Relaxed point defects in BaMg3Ga2 (C2/m)

Each is one defect in a periodic cell, named by the atoms that it adds and removes. Nearby atoms may have rearranged, and its site needn't be the most stable one. Unless it was free, the lattice is the bulk crystal's, which may come from another functional.

One interstitial Ne atom (Ba12Ga24Mg36Ne), relaxed in r2SCAN with the lattice free:
73
Lattice="12.0717 6.9295 -7.8167 -7.0874 -13.8594 15.6722 -12.0714 -20.7895 7.8163" pbc="T T T"
Mg 9.34 4.598 -5.314
Mg 7.009 -0.013 -3.448
Mg 9.15 2.294 -2.796
Ga 4.285 -0.012 -2.74
Ga 4.305 -4.629 -2.569
Ba 6.23 -2.425 -0.59
Ba 2.349 -9.265 0.618
Ba 2.348 -4.62 0.618
Ga -0.229 -6.942 1.235
Ga -0.257 -11.556 1.253
Ga -0.258 -2.328 1.253
Mg -2.732 -11.553 2.502
Mg -2.726 -6.943 2.497
Ga 4.225 -6.942 2.609
Mg 5.818 -4.621 2.551
Mg -0.683 -13.872 2.821
Mg -0.648 -9.245 2.802
Mg -0.648 -4.64 2.802
Mg 1.494 -11.558 3.484
Mg 1.509 -6.942 3.476
Mg -5.063 -16.173 4.349
Mg -5.063 -11.572 4.349
Mg 3.477 -4.632 4.405
Mg -2.924 -13.872 5.03
Mg -2.922 -9.25 5.02
Ga -7.766 -16.186 5.248
Mg -0.845 -11.562 5.319
Ga 0.76 -9.246 5.25
Mg -0.856 -6.943 5.318
Ga 0.759 -4.64 5.251
Ga -3.309 -16.177 6.579
Ga -3.308 -11.568 6.579
Ga -3.345 -6.943 6.609
Ba -5.842 -18.392 7.227
Ba -5.889 -13.872 7.245
Ba 2.625 -6.942 7.271
Ne -7.073 -20.807 8.062
Ba -1.206 -13.872 8.415
Ba -1.202 -9.25 8.4
Ba -9.866 -20.801 8.453
Ga -3.782 -16.183 9.048
Ga -3.781 -11.561 9.048
Ga -3.755 -20.802 9.088
Mg -6.254 -16.193 10.367
Ga 0.654 -11.567 10.423
Ga -7.861 -23.111 10.476
Ga -7.859 -18.493 10.476
Mg -6.153 -20.802 10.613
Mg -4.161 -18.481 10.638
Mg -4.225 -13.872 10.567
Mg -10.578 -23.117 11.301
Mg -2.051 -16.18 11.286
Mg -2.051 -11.565 11.286
Mg -8.62 -20.802 12.215
Mg -8.594 -16.183 12.222
Mg -6.428 -23.127 12.908
Mg -6.427 -18.477 12.908
Mg -6.448 -13.872 12.874
Mg -12.917 -23.112 13.136
Ga -11.315 -20.802 13.067
Mg -4.365 -16.167 13.197
Mg -4.333 -20.802 13.256
Ga -6.849 -20.802 14.44
Ga -6.86 -25.429 14.459
Ga -6.86 -16.174 14.46
Ba -9.435 -23.11 15.081
Ba -9.435 -18.494 15.081
Ba -13.274 -25.424 16.217
Ga -11.406 -27.732 18.24
Ga -11.418 -23.108 18.24
Mg -16.231 -30.053 18.455
Mg -14.118 -27.732 19.125
Mg -16.437 -32.366 21.014
